Relaxed surfaces of GaIr2O6 (P321)

Miller indices refer to the conventional cell with roughly a = 8.8 Å, c = 4.3 Å. A slab's termination, or an adsorbate's site, needn't be the most stable one. Unless it was free, the lattice is the bulk crystal's, which may come from another functional.

A (10-10) slab (6 Ga, 12 Ir and 36 O atoms), relaxed in RPBE:
54
Lattice="4.3427 0 0 0 8.7806 0 0 0 28.8907" pbc="T T F"
O 0.935 1.45 7.103
O 1.558 7.196 7.142
O 1.167 4.324 7.354
Ga 1.997 0.081 7.991
Ir 0.168 2.879 8.065
Ir 2.153 5.783 8.261
O 3.149 1.512 8.808
O 3.273 7.351 8.944
O 3.358 4.322 8.979
O 1.105 0.121 9.732
O 0.99 2.938 9.865
O 1.063 5.898 9.892
Ir 2.181 1.563 10.609
Ir 0.004 7.441 10.608
Ga 4.262 4.406 10.695
O 3.31 5.907 11.438
O 3.243 0.114 11.461
O 3.309 2.939 11.564
O 1.014 4.337 12.332
O 1.149 7.358 12.287
O 1.167 1.478 12.386
Ir 2.166 5.798 13.085
Ga 2.19 8.777 13.169
Ir 0.008 2.86 13.274
O 3.236 7.257 13.917
O 3.195 4.319 14.023
O 3.257 1.375 14.127
O 1.098 5.766 14.764
O 1.161 8.709 14.868
O 1.119 2.866 14.974
Ir 0.005 7.25 15.617
Ga 2.166 4.386 15.722
Ir 2.189 1.407 15.806
O 3.189 5.868 16.505
O 3.207 2.968 16.603
O 3.341 8.727 16.56
O 1.046 7.33 17.328
O 1.113 4.504 17.429
O 1.046 1.517 17.453
Ga 0.093 0.016 18.197
Ir 0.009 3.051 18.283
Ir 2.174 5.953 18.282
O 3.292 1.508 18.998
O 3.365 7.329 19.026
O 3.25 4.511 19.158
O 1.083 2.96 19.948
O 0.996 8.711 19.914
O 1.206 5.902 20.082
Ir 2.202 1.39 20.631
Ir 4.186 7.266 20.826
Ga 2.356 4.467 20.897
O 3.187 8.711 21.538
O 2.799 2.803 21.748
O 3.418 5.837 21.786

A (10-10) slab with O added as an adsorbate (12 Ga, 24 Ir and 73 O atoms, net moment 1.5 μB), relaxed in RPBE with the first 84 atoms held:
109
Lattice="8.6855 0 0 0 8.7806 0 0 0 28.8907" pbc="T T F"
O 0.935 1.45 5.853
O 5.278 1.45 5.853
O 1.558 7.196 5.892
O 5.901 7.196 5.892
O 1.167 4.324 6.104
O 5.51 4.324 6.104
Ga 1.997 0.081 6.741
Ga 6.339 0.081 6.741
Ir 0.168 2.879 6.815
Ir 4.511 2.879 6.815
Ir 2.153 5.783 7.011
Ir 6.496 5.783 7.011
O 3.149 1.512 7.558
O 7.491 1.512 7.558
O 3.358 4.322 7.729
O 7.701 4.322 7.729
O 3.273 7.351 7.694
O 7.615 7.351 7.694
O 1.105 0.121 8.482
O 5.448 0.121 8.482
O 0.99 2.938 8.615
O 5.333 2.938 8.615
O 1.063 5.898 8.642
O 5.405 5.898 8.642
Ir 2.181 1.563 9.359
Ir 6.524 1.563 9.359
Ga 4.262 4.406 9.445
Ga 8.605 4.406 9.445
Ir 0.004 7.441 9.358
Ir 4.347 7.441 9.358
O 3.243 0.114 10.211
O 7.585 0.114 10.211
O 3.31 5.907 10.188
O 7.653 5.907 10.188
O 3.309 2.939 10.314
O 7.652 2.939 10.314
O 1.149 7.358 11.037
O 5.492 7.358 11.037
O 1.167 1.478 11.136
O 5.509 1.478 11.136
O 1.014 4.337 11.082
O 5.357 4.337 11.082
Ir 2.166 5.798 11.835
Ir 6.509 5.798 11.835
Ga 2.19 8.777 11.919
Ga 6.532 8.777 11.919
Ir 0.008 2.86 12.024
Ir 4.351 2.86 12.024
O 3.236 7.257 12.667
O 7.579 7.257 12.667
O 3.195 4.319 12.773
O 7.537 4.319 12.773
O 3.257 1.375 12.877
O 7.6 1.375 12.877
O 1.098 5.766 13.514
O 5.441 5.766 13.514
O 1.161 8.709 13.618
O 5.503 8.709 13.618
O 1.119 2.866 13.724
O 5.462 2.866 13.724
Ir 0.005 7.25 14.367
Ir 4.347 7.25 14.367
Ga 2.166 4.386 14.472
Ga 6.508 4.386 14.472
Ir 2.189 1.407 14.556
Ir 6.532 1.407 14.556
O 3.189 5.868 15.255
O 7.531 5.868 15.255
O 3.341 8.727 15.31
O 7.684 8.727 15.31
O 3.207 2.968 15.353
O 7.55 2.968 15.353
O 1.046 7.33 16.078
O 5.389 7.33 16.078
O 1.046 1.517 16.203
O 5.389 1.517 16.203
O 1.113 4.504 16.179
O 5.455 4.504 16.179
Ga 0.093 0.016 16.947
Ga 4.435 0.016 16.947
Ir 0.009 3.051 17.033
Ir 4.352 3.051 17.033
Ir 2.174 5.953 17.032
Ir 6.516 5.953 17.032
O 7.628 1.518 17.73
O 3.304 1.511 17.75
O 3.356 7.347 17.78
O 3.252 4.514 17.907
O 7.591 4.503 17.89
O 7.7 7.32 17.868
O 5.37 8.721 18.631
O 1.092 2.967 18.695
O 5.432 2.97 18.673
O 1.021 8.776 18.694
O 1.195 5.881 18.828
O 5.516 5.902 18.794
Ir 2.245 1.427 19.395
Ir 6.543 1.409 19.368
Ga 6.726 4.505 19.636
Ir 4.22 7.29 19.561
Ga 2.363 4.509 19.658
Ir 8.654 7.338 19.696
O 3.268 8.758 20.27
O 7.469 8.762 20.287
O 2.799 2.848 20.511
O 7.126 2.834 20.479
O 3.453 5.87 20.525
O 7.668 5.887 20.504
O 1.027 7.472 21.128

A (10-10) slab with Cl added as an adsorbate (1 Cl, 12 Ga, 24 Ir and 72 O atoms, net moment 0.3 μB), relaxed in RPBE with the first 84 atoms held:
109
Lattice="8.6855 0 0 0 8.7806 0 0 0 28.8907" pbc="T T F"
O 0.935 1.45 5.853
O 5.278 1.45 5.853
O 1.558 7.196 5.892
O 5.901 7.196 5.892
O 1.167 4.324 6.104
O 5.51 4.324 6.104
Ga 1.997 0.081 6.741
Ga 6.339 0.081 6.741
Ir 0.168 2.879 6.815
Ir 4.511 2.879 6.815
Ir 2.153 5.783 7.011
Ir 6.496 5.783 7.011
O 3.149 1.512 7.558
O 7.491 1.512 7.558
O 3.358 4.322 7.729
O 7.701 4.322 7.729
O 3.273 7.351 7.694
O 7.615 7.351 7.694
O 1.105 0.121 8.482
O 5.448 0.121 8.482
O 0.99 2.938 8.615
O 5.333 2.938 8.615
O 1.063 5.898 8.642
O 5.405 5.898 8.642
Ir 2.181 1.563 9.359
Ir 6.524 1.563 9.359
Ga 4.262 4.406 9.445
Ga 8.605 4.406 9.445
Ir 0.004 7.441 9.358
Ir 4.347 7.441 9.358
O 3.243 0.114 10.211
O 7.585 0.114 10.211
O 3.31 5.907 10.188
O 7.653 5.907 10.188
O 3.309 2.939 10.314
O 7.652 2.939 10.314
O 1.149 7.358 11.037
O 5.492 7.358 11.037
O 1.167 1.478 11.136
O 5.509 1.478 11.136
O 1.014 4.337 11.082
O 5.357 4.337 11.082
Ir 2.166 5.798 11.835
Ir 6.509 5.798 11.835
Ga 2.19 8.777 11.919
Ga 6.532 8.777 11.919
Ir 0.008 2.86 12.024
Ir 4.351 2.86 12.024
O 3.236 7.257 12.667
O 7.579 7.257 12.667
O 3.195 4.319 12.773
O 7.537 4.319 12.773
O 3.257 1.375 12.877
O 7.6 1.375 12.877
O 1.098 5.766 13.514
O 5.441 5.766 13.514
O 1.161 8.709 13.618
O 5.503 8.709 13.618
O 1.119 2.866 13.724
O 5.462 2.866 13.724
Ir 0.005 7.25 14.367
Ir 4.347 7.25 14.367
Ga 2.166 4.386 14.472
Ga 6.508 4.386 14.472
Ir 2.189 1.407 14.556
Ir 6.532 1.407 14.556
O 3.189 5.868 15.255
O 7.531 5.868 15.255
O 3.341 8.727 15.31
O 7.684 8.727 15.31
O 3.207 2.968 15.353
O 7.55 2.968 15.353
O 1.046 7.33 16.078
O 5.389 7.33 16.078
O 1.046 1.517 16.203
O 5.389 1.517 16.203
O 1.113 4.504 16.179
O 5.455 4.504 16.179
Ga 0.093 0.016 16.947
Ga 4.435 0.016 16.947
Ir 0.009 3.051 17.033
Ir 4.352 3.051 17.033
Ir 2.174 5.953 17.032
Ir 6.516 5.953 17.032
O 7.631 1.512 17.729
O 3.304 1.511 17.757
O 3.355 7.35 17.777
O 7.709 7.307 17.826
O 3.249 4.513 17.908
O 7.589 4.497 17.886
O 5.377 8.712 18.623
O 1.086 2.962 18.697
O 5.43 2.97 18.69
O 1.005 8.743 18.706
O 1.215 5.907 18.848
O 5.513 5.9 18.781
Ir 2.23 1.412 19.392
Ir 6.551 1.39 19.373
Ga 6.687 4.461 19.618
Ir 4.221 7.28 19.555
Ga 2.357 4.503 19.665
Ir 8.589 7.306 19.658
O 3.267 8.742 20.253
O 7.482 8.737 20.272
O 2.8 2.836 20.504
O 7.134 2.802 20.483
O 7.667 5.829 20.477
O 3.48 5.86 20.522
Cl 1.031 7.426 21.689

A (10-10) slab with OH added as an adsorbate (12 Ga, 1 H, 24 Ir and 73 O atoms, net moment 1 μB), relaxed in r2SCAN with the first 54 atoms held:
110
Lattice="8.5012 0 0 0 8.6551 0 0 0 28.6643" pbc="T T F"
O 0.949 1.37 5.877
O 5.199 1.37 5.877
O 1.46 7.082 5.931
O 5.71 7.082 5.931
O 1.172 4.224 6.09
O 5.423 4.224 6.09
Ga 1.983 0.037 6.779
Ga 6.233 0.037 6.779
Ir 0.171 2.788 6.798
Ir 4.422 2.788 6.798
Ir 2.093 5.669 6.98
Ir 6.344 5.669 6.98
O 3.098 1.478 7.543
O 7.349 1.478 7.543
O 3.298 4.255 7.69
O 7.548 4.255 7.69
O 3.19 7.267 7.66
O 7.44 7.267 7.66
O 1.078 0.13 8.455
O 5.328 0.13 8.455
O 0.991 2.941 8.561
O 5.242 2.941 8.561
O 1.066 5.816 8.613
O 5.317 5.816 8.613
Ir 2.142 1.555 9.32
Ir 6.393 1.555 9.32
Ir 0.007 7.345 9.311
Ir 4.258 7.345 9.311
Ga 4.188 4.351 9.374
Ga 8.438 4.351 9.374
O 3.243 5.822 10.109
O 7.494 5.822 10.109
O 3.19 0.127 10.17
O 7.44 0.127 10.17
O 3.235 2.927 10.247
O 7.486 2.927 10.247
O 1.003 4.28 10.99
O 5.254 4.28 10.99
O 1.126 7.27 10.959
O 5.377 7.27 10.959
O 1.143 1.458 11.06
O 5.394 1.458 11.06
Ir 2.125 5.721 11.736
Ir 6.375 5.721 11.736
Ga 2.156 0.005 11.832
Ga 6.407 0.005 11.832
Ir 0.014 2.828 11.933
Ir 4.265 2.828 11.933
O 3.18 7.167 12.547
O 7.431 7.167 12.547
O 3.137 4.272 12.679
O 7.387 4.272 12.679
O 3.199 1.358 12.771
O 7.449 1.358 12.771
O 1.075 5.688 13.396
O 5.33 5.684 13.395
O 1.134 8.598 13.486
O 5.387 8.6 13.484
O 1.091 2.838 13.619
O 5.345 2.839 13.616
Ir 0.008 7.159 14.236
Ir 4.258 7.154 14.228
Ga 2.116 4.334 14.332
Ga 6.375 4.327 14.329
Ir 2.14 1.388 14.432
Ir 6.403 1.393 14.426
O 3.127 5.79 15.107
O 7.39 5.783 15.106
O 3.139 2.939 15.203
O 7.408 2.938 15.202
O 3.266 8.603 15.169
O 7.516 8.605 15.176
O 1.022 7.255 15.938
O 5.292 7.254 15.911
O 5.279 1.499 16.044
O 1.095 4.453 15.998
O 5.338 4.452 15.981
O 1.02 1.464 16.065
Ga 4.337 0.029 16.775
Ir 4.265 3.022 16.838
Ir 2.132 5.887 16.85
Ir 6.383 5.884 16.827
Ga 0.041 8.644 16.83
Ir 0.031 3.008 16.85
O 3.217 1.492 17.547
O 7.458 1.493 17.546
O 3.278 7.291 17.603
O 3.207 4.466 17.705
O 7.453 4.455 17.678
O 7.5 7.251 17.669
O 5.274 8.599 18.44
O 1.104 2.938 18.498
O 5.335 2.946 18.488
O 0.987 8.607 18.523
O 1.193 5.8 18.647
O 5.385 5.803 18.578
Ir 6.448 1.348 19.191
Ir 2.22 1.372 19.194
Ga 6.509 4.357 19.32
Ir 4.148 7.156 19.344
Ga 2.328 4.399 19.393
Ir 8.443 7.169 19.455
O 3.202 8.606 20.06
O 7.334 8.619 20.125
O 2.835 2.793 20.238
O 7.082 2.784 20.205
O 7.458 5.769 20.169
O 3.31 5.767 20.31
H 1.794 6.818 20.99
O 1.002 7.391 21.031

A (10-10) slab with OH added as an adsorbate (12 Ga, 1 H, 24 Ir and 73 O atoms, net moment 0.1 μB), relaxed in r2SCAN with the first 54 atoms held:
110
Lattice="8.5012 0 0 0 8.6551 0 0 0 28.6643" pbc="T T F"
O 0.949 1.37 5.877
O 5.199 1.37 5.877
O 1.46 7.082 5.931
O 5.71 7.082 5.931
O 1.172 4.224 6.09
O 5.423 4.224 6.09
Ga 1.983 0.037 6.779
Ga 6.233 0.037 6.779
Ir 0.171 2.788 6.798
Ir 4.422 2.788 6.798
Ir 2.093 5.669 6.98
Ir 6.344 5.669 6.98
O 3.098 1.478 7.543
O 7.349 1.478 7.543
O 3.298 4.255 7.69
O 7.548 4.255 7.69
O 3.19 7.267 7.66
O 7.44 7.267 7.66
O 1.078 0.13 8.455
O 5.328 0.13 8.455
O 0.991 2.941 8.561
O 5.242 2.941 8.561
O 1.066 5.816 8.613
O 5.317 5.816 8.613
Ir 2.142 1.555 9.32
Ir 6.393 1.555 9.32
Ir 0.007 7.345 9.311
Ir 4.258 7.345 9.311
Ga 4.188 4.351 9.374
Ga 8.438 4.351 9.374
O 3.243 5.822 10.109
O 7.494 5.822 10.109
O 3.19 0.127 10.17
O 7.44 0.127 10.17
O 3.235 2.927 10.247
O 7.486 2.927 10.247
O 1.003 4.28 10.99
O 5.254 4.28 10.99
O 1.126 7.27 10.959
O 5.377 7.27 10.959
O 1.143 1.458 11.06
O 5.394 1.458 11.06
Ir 2.125 5.721 11.736
Ir 6.375 5.721 11.736
Ga 2.156 0.005 11.832
Ga 6.407 0.005 11.832
Ir 0.014 2.828 11.933
Ir 4.265 2.828 11.933
O 3.18 7.167 12.547
O 7.431 7.167 12.547
O 3.137 4.272 12.679
O 7.387 4.272 12.679
O 3.199 1.358 12.771
O 7.449 1.358 12.771
O 1.075 5.685 13.392
O 5.325 5.687 13.394
O 1.133 8.601 13.483
O 5.391 8.599 13.489
O 1.092 2.843 13.617
O 5.349 2.838 13.617
Ir 0.009 7.157 14.23
Ir 4.261 7.158 14.234
Ga 2.118 4.333 14.333
Ga 6.369 4.332 14.333
Ir 2.146 1.397 14.426
Ir 6.405 1.392 14.432
O 3.129 5.786 15.102
O 7.375 5.794 15.097
O 3.151 2.941 15.205
O 7.405 2.944 15.21
O 3.259 8.607 15.163
O 7.53 8.612 15.181
O 1.042 7.253 15.912
O 5.269 7.265 15.928
O 5.279 1.494 16.049
O 1.085 4.451 15.996
O 5.329 4.467 15.987
O 1.048 1.503 16.067
Ga 0.115 0.023 16.791
Ga 4.267 0.06 16.796
Ir 4.273 3.006 16.847
Ir 2.131 5.879 16.842
Ir 6.369 5.889 16.836
Ir 0.019 3.018 16.862
O 3.231 1.499 17.615
O 7.477 1.476 17.558
O 7.551 7.239 17.583
O 3.278 7.261 17.6
O 3.204 4.463 17.685
O 7.442 4.465 17.695
O 5.232 8.568 18.437
O 5.369 2.941 18.471
O 0.969 8.554 18.474
O 1.063 2.941 18.557
O 1.184 5.803 18.627
O 5.422 5.805 18.611
Ir 6.408 1.328 19.153
Ir 2.102 1.363 19.309
Ir 8.336 7.122 19.346
Ga 2.345 4.376 19.374
Ga 6.559 4.356 19.379
Ir 4.11 7.136 19.358
O 7.295 8.506 20.043
O 3.018 2.805 20.104
O 3.142 8.564 20.063
O 7.089 2.733 20.211
O 3.349 5.726 20.286
O 7.578 5.688 20.274
O 0.98 1.186 20.844
H 0.27 1.856 20.817

A (10-10) slab with O2H added as an adsorbate (12 Ga, 1 H, 24 Ir and 74 O atoms, net moment 2 μB), relaxed in r2SCAN with the first 54 atoms held:
111
Lattice="8.5012 0 0 0 8.6551 0 0 0 28.6643" pbc="T T F"
O 0.949 1.37 5.877
O 5.199 1.37 5.877
O 1.46 7.082 5.931
O 5.71 7.082 5.931
O 1.172 4.224 6.09
O 5.423 4.224 6.09
Ga 1.983 0.037 6.779
Ga 6.233 0.037 6.779
Ir 0.171 2.788 6.798
Ir 4.422 2.788 6.798
Ir 2.093 5.669 6.98
Ir 6.344 5.669 6.98
O 3.098 1.478 7.543
O 7.349 1.478 7.543
O 3.298 4.255 7.69
O 7.548 4.255 7.69
O 3.19 7.267 7.66
O 7.44 7.267 7.66
O 1.078 0.13 8.455
O 5.328 0.13 8.455
O 0.991 2.941 8.561
O 5.242 2.941 8.561
O 1.066 5.816 8.613
O 5.317 5.816 8.613
Ir 2.142 1.555 9.32
Ir 6.393 1.555 9.32
Ir 0.007 7.345 9.311
Ir 4.258 7.345 9.311
Ga 4.188 4.351 9.374
Ga 8.438 4.351 9.374
O 3.243 5.822 10.109
O 7.494 5.822 10.109
O 3.19 0.127 10.17
O 7.44 0.127 10.17
O 3.235 2.927 10.247
O 7.486 2.927 10.247
O 1.003 4.28 10.99
O 5.254 4.28 10.99
O 1.126 7.27 10.959
O 5.377 7.27 10.959
O 1.143 1.458 11.06
O 5.394 1.458 11.06
Ir 2.125 5.721 11.736
Ir 6.375 5.721 11.736
Ga 2.156 0.005 11.832
Ga 6.407 0.005 11.832
Ir 0.014 2.828 11.933
Ir 4.265 2.828 11.933
O 3.18 7.167 12.547
O 7.431 7.167 12.547
O 3.137 4.272 12.679
O 7.387 4.272 12.679
O 3.199 1.358 12.771
O 7.449 1.358 12.771
O 1.077 5.684 13.395
O 5.33 5.688 13.396
O 1.135 8.595 13.486
O 5.385 8.603 13.485
O 1.09 2.839 13.618
O 5.346 2.841 13.616
Ir 0.009 7.154 14.229
Ir 4.262 7.157 14.235
Ga 2.116 4.334 14.335
Ga 6.378 4.327 14.327
Ir 2.139 1.39 14.43
Ir 6.399 1.396 14.427
O 3.129 5.792 15.11
O 7.393 5.779 15.096
O 3.137 2.94 15.2
O 7.408 2.941 15.212
O 3.265 8.607 15.174
O 7.51 8.601 15.169
O 1.023 7.249 15.931
O 5.293 7.26 15.919
O 5.272 1.509 16.044
O 1.095 4.453 16.008
O 5.337 4.462 15.979
O 1.027 1.474 16.065
Ga 4.305 0.053 16.791
Ir 4.263 3.031 16.834
Ir 6.397 5.877 16.826
Ga 0.042 8.652 16.79
Ir 0.037 3.007 16.866
Ir 2.133 5.885 16.855
O 3.239 1.522 17.621
O 7.468 1.486 17.556
O 3.302 7.265 17.601
O 3.205 4.466 17.701
O 7.465 4.46 17.698
O 7.529 7.225 17.659
O 1.024 8.585 18.44
O 5.292 8.589 18.417
O 1.082 2.919 18.544
O 5.337 2.993 18.458
O 5.44 5.8 18.578
O 1.212 5.803 18.66
Ir 6.378 1.432 19.133
Ir 2.174 1.314 19.27
Ir 4.177 7.127 19.34
Ga 2.336 4.368 19.391
Ga 6.581 4.426 19.382
Ir 8.461 7.248 19.418
O 7.372 0.07 20.105
O 3.267 8.563 20.053
O 2.888 2.774 20.234
O 7.01 2.827 20.238
O 7.487 5.873 20.238
O 3.408 5.715 20.266
H 0.028 0.707 20.782
O 1.075 7.806 20.945
O 1.047 0.613 20.973

A (10-10) slab with O2H added as an adsorbate (12 Ga, 1 H, 24 Ir and 74 O atoms, net moment 0.2 μB), relaxed in r2SCAN with the first 54 atoms held:
111
Lattice="8.5012 0 0 0 8.6551 0 0 0 28.6643" pbc="T T F"
O 0.949 1.37 5.877
O 5.199 1.37 5.877
O 1.46 7.082 5.931
O 5.71 7.082 5.931
O 1.172 4.224 6.09
O 5.423 4.224 6.09
Ga 1.983 0.037 6.779
Ga 6.233 0.037 6.779
Ir 0.171 2.788 6.798
Ir 4.422 2.788 6.798
Ir 2.093 5.669 6.98
Ir 6.344 5.669 6.98
O 3.098 1.478 7.543
O 7.349 1.478 7.543
O 3.298 4.255 7.69
O 7.548 4.255 7.69
O 3.19 7.267 7.66
O 7.44 7.267 7.66
O 1.078 0.13 8.455
O 5.328 0.13 8.455
O 0.991 2.941 8.561
O 5.242 2.941 8.561
O 1.066 5.816 8.613
O 5.317 5.816 8.613
Ir 2.142 1.555 9.32
Ir 6.393 1.555 9.32
Ir 0.007 7.345 9.311
Ir 4.258 7.345 9.311
Ga 4.188 4.351 9.374
Ga 8.438 4.351 9.374
O 3.243 5.822 10.109
O 7.494 5.822 10.109
O 3.19 0.127 10.17
O 7.44 0.127 10.17
O 3.235 2.927 10.247
O 7.486 2.927 10.247
O 1.003 4.28 10.99
O 5.254 4.28 10.99
O 1.126 7.27 10.959
O 5.377 7.27 10.959
O 1.143 1.458 11.06
O 5.394 1.458 11.06
Ir 2.125 5.721 11.736
Ir 6.375 5.721 11.736
Ga 2.156 0.005 11.832
Ga 6.407 0.005 11.832
Ir 0.014 2.828 11.933
Ir 4.265 2.828 11.933
O 3.18 7.167 12.547
O 7.431 7.167 12.547
O 3.137 4.272 12.679
O 7.387 4.272 12.679
O 3.199 1.358 12.771
O 7.449 1.358 12.771
O 1.077 5.689 13.395
O 5.333 5.685 13.397
O 1.137 8.6 13.485
O 5.385 8.601 13.483
O 1.093 2.84 13.618
O 5.344 2.839 13.616
Ir 0.013 7.159 14.232
Ir 4.259 7.154 14.229
Ga 2.117 4.337 14.333
Ga 6.371 4.324 14.334
Ir 2.142 1.391 14.431
Ir 6.4 1.394 14.427
O 3.13 5.79 15.112
O 7.397 5.783 15.099
O 3.138 2.942 15.204
O 7.409 2.938 15.205
O 3.265 8.603 15.169
O 7.519 8.607 15.166
O 1.027 7.252 15.937
O 5.301 7.261 15.907
O 5.274 1.499 16.044
O 5.341 4.448 15.993
O 1.092 4.453 15.998
O 1.023 1.474 16.063
Ga 0.047 0.005 16.811
Ga 4.331 0.026 16.776
Ir 4.252 3.018 16.845
Ir 6.401 5.896 16.818
Ir 0.028 3.013 16.857
Ir 2.133 5.878 16.857
O 3.21 1.482 17.547
O 7.451 1.498 17.544
O 3.291 7.279 17.61
O 3.189 4.454 17.725
O 7.462 4.467 17.696
O 7.516 7.269 17.65
O 5.263 8.585 18.444
O 1.097 2.943 18.509
O 5.318 2.923 18.498
O 0.994 8.622 18.501
O 5.432 5.816 18.565
O 1.188 5.807 18.654
Ir 6.452 1.316 19.193
Ir 2.211 1.371 19.206
Ga 6.453 4.318 19.302
Ga 2.304 4.401 19.437
Ir 4.147 7.145 19.357
Ir 8.472 7.18 19.413
O 3.186 8.591 20.07
O 7.336 8.559 20.102
O 7.079 2.759 20.205
O 2.789 2.784 20.278
O 3.456 5.692 20.263
O 7.399 5.66 20.306
H 8.012 5.327 20.99
O 0.999 7.118 21.096
O 1.154 5.926 21.588

A (10-10) slab with H added as an adsorbate (12 Ga, 1 H, 24 Ir and 72 O atoms, net moment 0.6 μB), relaxed in RPBE with the first 84 atoms held:
109
Lattice="8.6855 0 0 0 8.7806 0 0 0 28.8907" pbc="T T F"
O 0.935 1.45 5.853
O 5.278 1.45 5.853
O 1.558 7.196 5.892
O 5.901 7.196 5.892
O 1.167 4.324 6.104
O 5.51 4.324 6.104
Ga 1.997 0.081 6.741
Ga 6.339 0.081 6.741
Ir 0.168 2.879 6.815
Ir 4.511 2.879 6.815
Ir 2.153 5.783 7.011
Ir 6.496 5.783 7.011
O 3.149 1.512 7.558
O 7.491 1.512 7.558
O 3.358 4.322 7.729
O 7.701 4.322 7.729
O 3.273 7.351 7.694
O 7.615 7.351 7.694
O 1.105 0.121 8.482
O 5.448 0.121 8.482
O 0.99 2.938 8.615
O 5.333 2.938 8.615
O 1.063 5.898 8.642
O 5.405 5.898 8.642
Ir 2.181 1.563 9.359
Ir 6.524 1.563 9.359
Ga 4.262 4.406 9.445
Ga 8.605 4.406 9.445
Ir 0.004 7.441 9.358
Ir 4.347 7.441 9.358
O 3.243 0.114 10.211
O 7.585 0.114 10.211
O 3.31 5.907 10.188
O 7.653 5.907 10.188
O 3.309 2.939 10.314
O 7.652 2.939 10.314
O 1.149 7.358 11.037
O 5.492 7.358 11.037
O 1.167 1.478 11.136
O 5.509 1.478 11.136
O 1.014 4.337 11.082
O 5.357 4.337 11.082
Ir 2.166 5.798 11.835
Ir 6.509 5.798 11.835
Ga 2.19 8.777 11.919
Ga 6.532 8.777 11.919
Ir 0.008 2.86 12.024
Ir 4.351 2.86 12.024
O 3.236 7.257 12.667
O 7.579 7.257 12.667
O 3.195 4.319 12.773
O 7.537 4.319 12.773
O 3.257 1.375 12.877
O 7.6 1.375 12.877
O 1.098 5.766 13.514
O 5.441 5.766 13.514
O 1.161 8.709 13.618
O 5.503 8.709 13.618
O 1.119 2.866 13.724
O 5.462 2.866 13.724
Ir 0.005 7.25 14.367
Ir 4.347 7.25 14.367
Ga 2.166 4.386 14.472
Ga 6.508 4.386 14.472
Ir 2.189 1.407 14.556
Ir 6.532 1.407 14.556
O 3.189 5.868 15.255
O 7.531 5.868 15.255
O 3.341 8.727 15.31
O 7.684 8.727 15.31
O 3.207 2.968 15.353
O 7.55 2.968 15.353
O 1.046 7.33 16.078
O 5.389 7.33 16.078
O 1.046 1.517 16.203
O 5.389 1.517 16.203
O 1.113 4.504 16.179
O 5.455 4.504 16.179
Ga 0.093 0.016 16.947
Ga 4.435 0.016 16.947
Ir 0.009 3.051 17.033
Ir 4.352 3.051 17.033
Ir 2.174 5.953 17.032
Ir 6.516 5.953 17.032
O 7.626 1.521 17.733
O 3.293 1.512 17.753
O 3.357 7.327 17.775
O 7.708 7.324 17.778
O 3.251 4.503 17.904
O 7.596 4.516 17.892
O 5.321 8.666 18.646
O 0.991 8.707 18.677
O 5.442 2.932 18.771
O 1.054 2.957 18.768
O 1.213 5.885 18.834
O 5.526 5.892 18.816
Ir 6.532 1.307 19.374
Ir 2.219 1.361 19.405
Ga 2.374 4.439 19.639
Ga 6.657 4.469 19.581
Ir 8.526 7.229 19.572
Ir 4.179 7.254 19.582
H 8.387 2.905 20.097
O 3.19 8.683 20.314
O 7.504 8.672 20.278
O 7.446 2.855 20.398
O 2.827 2.782 20.514
O 3.422 5.813 20.538
O 7.74 5.791 20.522

A (10-10) slab with H added as an adsorbate (12 Ga, 1 H, 24 Ir and 72 O atoms, net moment 1.2 μB), relaxed in RPBE with the first 84 atoms held:
109
Lattice="8.6855 0 0 0 8.7806 0 0 0 28.8907" pbc="T T F"
O 0.935 1.45 5.853
O 5.278 1.45 5.853
O 1.558 7.196 5.892
O 5.901 7.196 5.892
O 1.167 4.324 6.104
O 5.51 4.324 6.104
Ga 1.997 0.081 6.741
Ga 6.339 0.081 6.741
Ir 0.168 2.879 6.815
Ir 4.511 2.879 6.815
Ir 2.153 5.783 7.011
Ir 6.496 5.783 7.011
O 3.149 1.512 7.558
O 7.491 1.512 7.558
O 3.358 4.322 7.729
O 7.701 4.322 7.729
O 3.273 7.351 7.694
O 7.615 7.351 7.694
O 1.105 0.121 8.482
O 5.448 0.121 8.482
O 0.99 2.938 8.615
O 5.333 2.938 8.615
O 1.063 5.898 8.642
O 5.405 5.898 8.642
Ir 2.181 1.563 9.359
Ir 6.524 1.563 9.359
Ga 4.262 4.406 9.445
Ga 8.605 4.406 9.445
Ir 0.004 7.441 9.358
Ir 4.347 7.441 9.358
O 3.243 0.114 10.211
O 7.585 0.114 10.211
O 3.31 5.907 10.188
O 7.653 5.907 10.188
O 3.309 2.939 10.314
O 7.652 2.939 10.314
O 1.149 7.358 11.037
O 5.492 7.358 11.037
O 1.167 1.478 11.136
O 5.509 1.478 11.136
O 1.014 4.337 11.082
O 5.357 4.337 11.082
Ir 2.166 5.798 11.835
Ir 6.509 5.798 11.835
Ga 2.19 8.777 11.919
Ga 6.532 8.777 11.919
Ir 0.008 2.86 12.024
Ir 4.351 2.86 12.024
O 3.236 7.257 12.667
O 7.579 7.257 12.667
O 3.195 4.319 12.773
O 7.537 4.319 12.773
O 3.257 1.375 12.877
O 7.6 1.375 12.877
O 1.098 5.766 13.514
O 5.441 5.766 13.514
O 1.161 8.709 13.618
O 5.503 8.709 13.618
O 1.119 2.866 13.724
O 5.462 2.866 13.724
Ir 0.005 7.25 14.367
Ir 4.347 7.25 14.367
Ga 2.166 4.386 14.472
Ga 6.508 4.386 14.472
Ir 2.189 1.407 14.556
Ir 6.532 1.407 14.556
O 3.189 5.868 15.255
O 7.531 5.868 15.255
O 3.341 8.727 15.31
O 7.684 8.727 15.31
O 3.207 2.968 15.353
O 7.55 2.968 15.353
O 1.046 7.33 16.078
O 5.389 7.33 16.078
O 1.046 1.517 16.203
O 5.389 1.517 16.203
O 1.113 4.504 16.179
O 5.455 4.504 16.179
Ga 0.093 0.016 16.947
Ga 4.435 0.016 16.947
Ir 0.009 3.051 17.033
Ir 4.352 3.051 17.033
Ir 2.174 5.953 17.032
Ir 6.516 5.953 17.032
O 3.293 1.533 17.753
O 7.659 1.501 17.768
O 3.359 7.328 17.781
O 7.698 7.332 17.775
O 3.25 4.513 17.902
O 7.598 4.512 17.907
O 0.992 8.668 18.639
O 5.447 2.966 18.676
O 5.325 8.713 18.673
O 1.094 2.934 18.757
O 1.181 5.896 18.818
O 5.548 5.891 18.832
Ir 2.161 1.304 19.387
Ir 6.536 1.392 19.379
Ga 2.332 4.5 19.589
Ga 6.695 4.465 19.64
Ir 4.182 7.247 19.578
Ir 8.515 7.276 19.587
O 3.159 8.687 20.304
O 7.528 8.719 20.308
O 3.049 2.888 20.447
O 7.119 2.811 20.515
O 3.394 5.815 20.546
O 7.748 5.843 20.542
H 2.896 2.793 21.402
